Relaxed structures: P-6m2 MoP(10-11) on Pmn21 Cu2CdSiSe4(110)

5 cells of MoP(10-11) on 1 of Cu2CdSiSe4(110), with [1-10-1] along [001]; the film is strained by +4.1% and −3.5% in the plane and +0.1% along its normal. The learned potential PET-MAD placed the film on the substrate, for up to three pairs of terminations. DFT then relaxed up to 6 Å on each side of the interface, with the rest of the substrate held and the rest of the film rigid, and the same atoms of each slab alone.

The strained slab of P-6m2 MoP(10-11) alone (30 Mo and 30 P atoms), relaxed in r2SCAN+rVV10:
60
Lattice="6.5564 0 0 0 10.4746 0 0 0 24" pbc="T T F"
Mo 2.96 0.573 6.625
Mo 0.337 2.667 6.625
Mo 4.271 4.762 6.625
Mo 1.648 6.857 6.625
Mo 5.582 8.952 6.625
P 0.587 0.314 6.702
P 4.521 2.409 6.702
P 1.899 4.503 6.702
P 5.832 6.598 6.702
P 3.21 8.693 6.702
Mo 5.375 0.83 8.591
Mo 2.752 2.925 8.591
Mo 0.13 5.02 8.591
Mo 4.064 7.115 8.591
Mo 1.441 9.21 8.591
P 2.973 0.547 8.957
P 0.351 2.642 8.957
P 4.285 4.737 8.957
P 1.662 6.832 8.957
P 5.596 8.927 8.957
Mo 1.256 1.119 10.669
Mo 5.19 3.214 10.669
Mo 2.568 5.309 10.669
Mo 6.502 7.404 10.669
Mo 3.879 9.499 10.669
P 5.403 0.832 11.029
P 2.78 2.927 11.029
P 0.158 5.021 11.029
P 4.092 7.116 11.029
P 1.469 9.211 11.029
Mo 3.707 1.43 12.757
Mo 1.084 3.525 12.757
Mo 5.018 5.62 12.757
Mo 2.396 7.715 12.757
Mo 6.329 9.81 12.757
P 1.294 1.142 13.126
P 5.227 3.237 13.126
P 2.605 5.332 13.126
P 6.539 7.427 13.126
P 3.916 9.522 13.126
Mo 6.156 1.734 14.839
Mo 3.533 3.829 14.839
Mo 0.911 5.924 14.839
Mo 4.845 8.019 14.839
Mo 2.222 10.114 14.839
P 3.734 1.437 15.226
P 1.111 3.532 15.226
P 5.045 5.627 15.226
P 2.423 7.722 15.226
P 6.356 9.817 15.226
Mo 2.026 2.009 16.831
Mo 5.96 4.104 16.831
Mo 3.337 6.199 16.831
Mo 0.715 8.294 16.831
Mo 4.649 10.389 16.831
P 6.191 1.723 17.354
P 3.569 3.818 17.354
P 0.946 5.913 17.354
P 4.88 8.008 17.354
P 2.257 10.103 17.354
